Relaxed structures from a DFT study of CH3C(CH2)N adsorbed on Co/Si-terminated CoSi(100)

They can include metastable forms and reference structures, such as a clean host or a free molecule. Learned potentials proposed many of the starting structures, and made any amorphous part.

A slab (C3Co48H5NSi48), relaxed in rev-vdW-DF2 with the first 48 atoms held:
105
Lattice="12.4992 0 0 -3.1248 9.3744 0 0 0 25" pbc="T T F"
Co 0 2.219 6
Co 6.25 2.219 6
Co 3.125 5.344 6
Co 9.374 5.344 6
Co 0 8.469 6
Co 6.25 8.469 6
Si 0.983 0 6.055
Si 7.232 0 6.055
Si 4.107 3.125 6.055
Si 10.357 3.125 6.055
Si 0.983 6.25 6.055
Si 7.232 6.25 6.055
Si 4.687 0.58 6.874
Si 10.937 0.58 6.874
Co 2.468 1.562 6.929
Co 8.718 1.562 6.929
Si 1.562 3.704 6.874
Si 7.812 3.704 6.874
Co -0.657 4.687 6.929
Co 5.593 4.687 6.929
Si -1.562 6.829 6.874
Si 4.687 6.829 6.874
Co 2.468 7.812 6.929
Co 8.718 7.812 6.929
Co 4.687 2.468 8.21
Co 10.937 2.468 8.21
Co 1.562 5.593 8.21
Co 7.812 5.593 8.21
Co -1.562 8.718 8.21
Co 4.687 8.718 8.21
Si 0.58 1.562 8.264
Si 6.829 1.562 8.264
Si 3.704 4.687 8.264
Si 9.954 4.687 8.264
Si 0.58 7.812 8.264
Si 6.829 7.812 8.264
Co 5.344 0 9.139
Co 11.594 0 9.139
Si 3.125 0.983 9.084
Si 9.374 0.983 9.084
Co 2.219 3.125 9.139
Co 8.469 3.125 9.139
Si 0 4.107 9.084
Si 6.25 4.107 9.084
Co -0.906 6.25 9.139
Co 5.344 6.25 9.139
Si 3.125 7.232 9.084
Si 9.374 7.232 9.084
Co 0.014 2.215 10.427
Co 6.273 2.222 10.424
Co 3.139 5.342 10.432
Co 9.397 5.34 10.415
Co 0.009 8.463 10.425
Co 6.261 8.473 10.425
Si 0.984 -0.001 10.493
Si 4.111 3.124 10.488
Si 10.362 3.123 10.489
Si 0.984 6.249 10.493
Si 7.231 6.254 10.471
Si 4.112 9.371 10.488
Si 4.693 0.564 11.3
Si 10.941 0.571 11.309
Co 2.487 1.538 11.31
Co 8.731 1.556 11.334
Si 1.569 3.694 11.303
Si 7.854 3.695 11.306
Co -0.641 4.658 11.309
Si -1.556 6.816 11.303
Si 4.697 6.813 11.336
Co 2.483 7.787 11.314
Co 8.728 7.792 11.297
Co 5.601 4.672 11.354
Co 7.84 5.617 12.545
Co 4.727 2.472 12.6
Co 10.979 2.485 12.61
Co 1.607 5.619 12.611
Co -1.522 8.737 12.612
Co 4.725 8.731 12.608
Si 0.606 1.544 12.839
Si 6.876 1.502 12.834
Si 3.717 4.693 12.81
Si 9.965 4.653 12.845
Si 0.602 7.791 12.844
Si 6.84 7.807 12.818
Co 2.21 3.075 13.407
Si 6.342 3.9 13.402
Co -0.925 6.191 13.409
Si 9.463 7.175 13.446
Co 2.2 9.324 13.417
Co 8.456 9.312 13.414
Si 3.209 0.946 13.472
Si 9.469 0.946 13.506
Co 8.471 3.043 13.528
Si 0.091 4.07 13.471
Si 3.2 7.22 13.506
Co 5.309 6.275 13.572
N 6.158 4.961 14.805
C 8.096 3.663 15.461
C 7.205 4.853 15.59
H 7.61 2.776 15.907
H 9.058 3.818 15.975
H 8.532 6.389 16.215
C 7.565 5.953 16.533
H 6.804 6.743 16.536
H 7.719 5.566 17.552

A slab (C3Co48H5NSi48), relaxed in rev-vdW-DF2 with the first 48 atoms held:
105
Lattice="12.4992 0 0 -3.1248 9.3744 0 0 0 25" pbc="T T F"
Co 0 2.219 6
Co 6.25 2.219 6
Co 3.125 5.344 6
Co 9.374 5.344 6
Co 0 8.469 6
Co 6.25 8.469 6
Si 0.983 0 6.055
Si 7.232 0 6.055
Si 4.107 3.125 6.055
Si 10.357 3.125 6.055
Si 0.983 6.25 6.055
Si 7.232 6.25 6.055
Si 4.687 0.58 6.874
Si 10.937 0.58 6.874
Co 2.468 1.562 6.929
Co 8.718 1.562 6.929
Si 1.562 3.704 6.874
Si 7.812 3.704 6.874
Co -0.657 4.687 6.929
Co 5.593 4.687 6.929
Si -1.562 6.829 6.874
Si 4.687 6.829 6.874
Co 2.468 7.812 6.929
Co 8.718 7.812 6.929
Co 4.687 2.468 8.21
Co 10.937 2.468 8.21
Co 1.562 5.593 8.21
Co 7.812 5.593 8.21
Co -1.562 8.718 8.21
Co 4.687 8.718 8.21
Si 0.58 1.562 8.264
Si 6.829 1.562 8.264
Si 3.704 4.687 8.264
Si 9.954 4.687 8.264
Si 0.58 7.812 8.264
Si 6.829 7.812 8.264
Co 5.344 0 9.139
Co 11.594 0 9.139
Si 3.125 0.983 9.084
Si 9.374 0.983 9.084
Co 2.219 3.125 9.139
Co 8.469 3.125 9.139
Si 0 4.107 9.084
Si 6.25 4.107 9.084
Co -0.906 6.25 9.139
Co 5.344 6.25 9.139
Si 3.125 7.232 9.084
Si 9.374 7.232 9.084
Co 0.023 2.215 10.415
Co 6.264 2.217 10.432
Co 3.135 5.339 10.425
Co 9.386 5.348 10.425
Co 0.014 8.465 10.427
Co 6.273 8.472 10.424
Si 7.236 0 10.488
Si 4.109 3.124 10.493
Si 10.356 3.129 10.471
Si 0.984 6.249 10.493
Si 7.237 6.246 10.488
Si -2.137 9.373 10.489
Si 4.694 0.569 11.303
Si 10.979 0.57 11.305
Co 2.484 1.533 11.309
Si 1.57 3.692 11.303
Si 7.823 3.688 11.337
Co -0.646 4.667 11.298
Co 5.608 4.662 11.314
Si -1.558 6.82 11.309
Si 4.693 6.813 11.3
Co 2.487 7.787 11.31
Co 8.731 7.806 11.334
Co 8.726 1.548 11.354
Co 10.966 2.492 12.545
Co 4.732 2.494 12.611
Co 1.603 5.612 12.612
Co 7.85 5.606 12.609
Co -1.52 8.735 12.61
Co 4.728 8.722 12.6
Si 0.591 1.528 12.845
Si 6.842 1.567 12.81
Si 3.727 4.667 12.844
Si 9.965 4.681 12.818
Si 0.606 7.793 12.839
Si 6.876 7.752 12.835
Si 9.468 0.777 13.403
Co 2.2 3.066 13.409
Si 0.089 4.05 13.446
Co -0.918 6.187 13.413
Co 5.326 6.199 13.417
Co 2.211 9.324 13.407
Si 3.216 0.945 13.471
Si 6.326 4.095 13.506
Si 3.21 7.195 13.472
Si 9.47 7.195 13.505
Co 8.472 9.291 13.528
Co 8.435 3.149 13.572
N 9.284 1.834 14.809
C 11.218 0.526 15.462
C 10.329 1.718 15.596
H 7.606 9.012 15.903
H 12.179 0.678 15.978
H -0.841 3.251 16.223
C 10.694 2.812 16.545
H 9.931 3.6 16.558
H 10.856 2.419 17.561

A slab (C3Co48H5NSi48), relaxed in rev-vdW-DF2 with the first 48 atoms held:
105
Lattice="12.4992 0 0 -3.1248 9.3744 0 0 0 25" pbc="T T F"
Co 0 2.219 6
Co 6.25 2.219 6
Co 3.125 5.344 6
Co 9.374 5.344 6
Co 0 8.469 6
Co 6.25 8.469 6
Si 0.983 0 6.055
Si 7.232 0 6.055
Si 4.107 3.125 6.055
Si 10.357 3.125 6.055
Si 0.983 6.25 6.055
Si 7.232 6.25 6.055
Si 4.687 0.58 6.874
Si 10.937 0.58 6.874
Co 2.468 1.562 6.929
Co 8.718 1.562 6.929
Si 1.562 3.704 6.874
Si 7.812 3.704 6.874
Co -0.657 4.687 6.929
Co 5.593 4.687 6.929
Si -1.562 6.829 6.874
Si 4.687 6.829 6.874
Co 2.468 7.812 6.929
Co 8.718 7.812 6.929
Co 4.687 2.468 8.21
Co 10.937 2.468 8.21
Co 1.562 5.593 8.21
Co 7.812 5.593 8.21
Co -1.562 8.718 8.21
Co 4.687 8.718 8.21
Si 0.58 1.562 8.264
Si 6.829 1.562 8.264
Si 3.704 4.687 8.264
Si 9.954 4.687 8.264
Si 0.58 7.812 8.264
Si 6.829 7.812 8.264
Co 5.344 0 9.139
Co 11.594 0 9.139
Si 3.125 0.983 9.084
Si 9.374 0.983 9.084
Co 2.219 3.125 9.139
Co 8.469 3.125 9.139
Si 0 4.107 9.084
Si 6.25 4.107 9.084
Co -0.906 6.25 9.139
Co 5.344 6.25 9.139
Si 3.125 7.232 9.084
Si 9.374 7.232 9.084
Co 0.013 2.208 10.425
Co 6.255 2.229 10.427
Co 3.136 5.341 10.422
Co 9.414 5.352 10.413
Co 0.016 8.462 10.424
Co 6.259 8.469 10.411
Si 7.227 0.013 10.472
Si 4.104 3.132 10.512
Si 10.363 3.119 10.491
Si 0.987 6.241 10.501
Si 7.248 6.25 10.465
Si -2.144 9.364 10.506
Si 4.691 0.572 11.304
Si 10.94 0.57 11.315
Co 2.477 1.525 11.323
Co 8.726 1.556 11.297
Si 1.575 3.685 11.306
Si 7.813 3.691 11.298
Co -0.629 4.648 11.314
Co 5.588 4.696 11.349
Si -1.529 6.817 11.3
Si 4.685 6.813 11.324
Co 2.481 7.782 11.315
Co 8.753 7.796 11.356
Co 7.884 5.584 12.528
Co 4.731 2.486 12.628
Co 10.976 2.457 12.615
Co 1.64 5.604 12.623
Co -1.528 8.718 12.632
Co 4.709 8.764 12.561
Si 6.812 7.796 12.651
Si 9.993 4.673 12.83
Si 0.574 1.488 12.869
Si 6.859 1.564 12.854
Si 3.774 4.683 12.92
Si 0.614 7.793 12.852
Co 2.211 3.056 13.4
Co 8.454 3.101 13.417
Co -0.877 6.181 13.407
Co 2.224 9.32 13.408
Si 3.22 0.925 13.471
Si 9.393 0.986 13.494
Si 0.106 4.045 13.461
Si 6.353 4.112 13.503
Si 3.243 7.211 13.48
Co 5.423 6.25 13.556
Si 9.535 7.149 13.562
Co 8.301 9.303 13.57
N 8.386 7.769 14.784
H 5.735 8.176 15.314
C 7.516 6.986 15.444
C 6.094 7.149 15.423
H 8.986 5.418 15.757
C 8.097 5.849 16.242
H 5.559 6.579 16.191
H 7.355 5.059 16.418
H 8.417 6.247 17.22

A slab (C3Co48H5NSi48), relaxed in rev-vdW-DF2 with the first 48 atoms held:
105
Lattice="12.4992 0 0 -3.1248 9.3744 0 0 0 25" pbc="T T F"
Co 0 2.219 6
Co 6.25 2.219 6
Co 3.125 5.344 6
Co 9.374 5.344 6
Co 0 8.469 6
Co 6.25 8.469 6
Si 0.983 0 6.055
Si 7.232 0 6.055
Si 4.107 3.125 6.055
Si 10.357 3.125 6.055
Si 0.983 6.25 6.055
Si 7.232 6.25 6.055
Si 4.687 0.58 6.874
Si 10.937 0.58 6.874
Co 2.468 1.562 6.929
Co 8.718 1.562 6.929
Si 1.562 3.704 6.874
Si 7.812 3.704 6.874
Co -0.657 4.687 6.929
Co 5.593 4.687 6.929
Si -1.562 6.829 6.874
Si 4.687 6.829 6.874
Co 2.468 7.812 6.929
Co 8.718 7.812 6.929
Co 4.687 2.468 8.21
Co 10.937 2.468 8.21
Co 1.562 5.593 8.21
Co 7.812 5.593 8.21
Co -1.562 8.718 8.21
Co 4.687 8.718 8.21
Si 0.58 1.562 8.264
Si 6.829 1.562 8.264
Si 3.704 4.687 8.264
Si 9.954 4.687 8.264
Si 0.58 7.812 8.264
Si 6.829 7.812 8.264
Co 5.344 0 9.139
Co 11.594 0 9.139
Si 3.125 0.983 9.084
Si 9.374 0.983 9.084
Co 2.219 3.125 9.139
Co 8.469 3.125 9.139
Si 0 4.107 9.084
Si 6.25 4.107 9.084
Co -0.906 6.25 9.139
Co 5.344 6.25 9.139
Si 3.125 7.232 9.084
Si 9.374 7.232 9.084
Co 0.025 2.246 10.423
Co 6.264 2.22 10.423
Co 3.136 5.339 10.42
Co 9.39 5.351 10.4
Co 0.012 8.468 10.424
Co 6.257 8.454 10.424
Si 0.985 0.012 10.475
Si 4.113 3.13 10.494
Si 10.361 3.154 10.503
Si 0.971 6.246 10.505
Si 7.24 6.232 10.513
Si 4.107 9.368 10.491
Si 4.697 0.576 11.296
Si 10.932 0.564 11.284
Co 2.485 1.54 11.308
Co 8.727 1.535 11.299
Si 1.586 3.696 11.299
Si 7.836 3.701 11.301
Co 5.628 4.66 11.316
Si -1.569 6.833 11.318
Si 4.693 6.81 11.305
Co 2.485 7.779 11.305
Co 8.723 7.791 11.297
Co -0.697 4.714 11.439
Co 10.983 2.442 12.573
Co 4.728 2.493 12.608
Co 1.591 5.584 12.603
Co 4.731 8.726 12.607
Co -1.526 8.762 12.582
Co 7.928 5.59 12.662
Si 6.853 1.536 12.835
Si 3.727 4.675 12.839
Si 0.617 7.838 12.818
Si 6.861 7.784 12.845
Si 0.612 1.543 12.854
Si 10.041 4.599 13.112
Co 8.445 3.041 13.395
Co 2.224 3.069 13.42
Co 5.342 6.189 13.41
Si 9.437 7.258 13.436
Co 2.216 9.325 13.399
Co 8.447 9.335 13.403
Si 3.227 0.943 13.472
Si 9.458 0.935 13.454
Si 0.128 3.991 13.536
Si 6.355 4.066 13.473
Si 3.215 7.193 13.467
Co -0.872 6.355 13.574
N -1.215 4.686 14.603
H 0.94 6.126 15.397
C -1.21 5.768 15.489
C -0.049 6.564 15.532
H 9.158 5.637 15.868
H -0.086 7.498 16.097
C 10.08 5.998 16.347
H 9.973 7.06 16.605
H 10.212 5.434 17.286

A slab (C3Co48H5NSi48), relaxed in rev-vdW-DF2 with the first 48 atoms held:
105
Lattice="12.4992 0 0 -3.1248 9.3744 0 0 0 25" pbc="T T F"
Co 0 2.219 6
Co 6.25 2.219 6
Co 3.125 5.344 6
Co 9.374 5.344 6
Co 0 8.469 6
Co 6.25 8.469 6
Si 0.983 0 6.055
Si 7.232 0 6.055
Si 4.107 3.125 6.055
Si 10.357 3.125 6.055
Si 0.983 6.25 6.055
Si 7.232 6.25 6.055
Si 4.687 0.58 6.874
Si 10.937 0.58 6.874
Co 2.468 1.562 6.929
Co 8.718 1.562 6.929
Si 1.562 3.704 6.874
Si 7.812 3.704 6.874
Co -0.657 4.687 6.929
Co 5.593 4.687 6.929
Si -1.562 6.829 6.874
Si 4.687 6.829 6.874
Co 2.468 7.812 6.929
Co 8.718 7.812 6.929
Co 4.687 2.468 8.21
Co 10.937 2.468 8.21
Co 1.562 5.593 8.21
Co 7.812 5.593 8.21
Co -1.562 8.718 8.21
Co 4.687 8.718 8.21
Si 0.58 1.562 8.264
Si 6.829 1.562 8.264
Si 3.704 4.687 8.264
Si 9.954 4.687 8.264
Si 0.58 7.812 8.264
Si 6.829 7.812 8.264
Co 5.344 0 9.139
Co 11.594 0 9.139
Si 3.125 0.983 9.084
Si 9.374 0.983 9.084
Co 2.219 3.125 9.139
Co 8.469 3.125 9.139
Si 0 4.107 9.084
Si 6.25 4.107 9.084
Co -0.906 6.25 9.139
Co 5.344 6.25 9.139
Si 3.125 7.232 9.084
Si 9.374 7.232 9.084
Co 0.011 2.209 10.423
Co 6.256 2.215 10.426
Co 3.139 5.34 10.425
Co 9.396 5.37 10.431
Co 0.018 8.464 10.411
Co 6.268 8.463 10.427
Si 4.106 3.124 10.493
Si 10.359 3.13 10.48
Si 0.986 6.25 10.493
Si 7.243 6.266 10.503
Si -2.149 9.368 10.498
Si 4.108 9.371 10.492
Si 4.693 0.568 11.301
Si 10.937 0.585 11.315
Co 2.48 1.527 11.307
Co 8.72 1.554 11.282
Si 1.569 3.687 11.301
Si 7.81 3.705 11.294
Co -0.639 4.651 11.306
Co 5.608 4.667 11.306
Si -1.534 6.823 11.294
Si 4.693 6.82 11.302
Co 2.493 7.786 11.311
Co 8.709 7.841 11.449
Co 4.722 2.49 12.611
Co 10.978 2.477 12.6
Co 1.611 5.607 12.602
Co 7.867 5.595 12.607
Co -1.52 8.718 12.592
Co 4.746 8.751 12.623
Si 0.598 1.529 12.833
Si 6.846 1.562 12.841
Si 3.731 4.666 12.846
Si 0.615 7.803 12.846
Si 6.838 7.783 12.825
Si 10.001 4.652 12.865
Si 9.386 1.011 13.429
Co 2.205 3.055 13.406
Co 8.444 3.094 13.415
Co -0.865 6.183 13.381
Co 5.325 6.199 13.409
Co 2.218 9.325 13.405
Si 3.22 0.93 13.458
Si 0.103 4.054 13.466
Si 6.333 4.082 13.47
Si 3.221 7.198 13.476
Si 9.533 7.049 13.552
Co 11.518 0.055 13.66
N 8.668 7.889 14.841
C 9.064 8.96 15.576
C 11.178 0.584 15.671
H -1.315 8.533 15.654
H 10.158 0.259 15.886
H 11.445 1.578 16.038
C -2.079 9.105 16.198
H 1.347 0.786 16.259
H -2.138 8.716 17.229
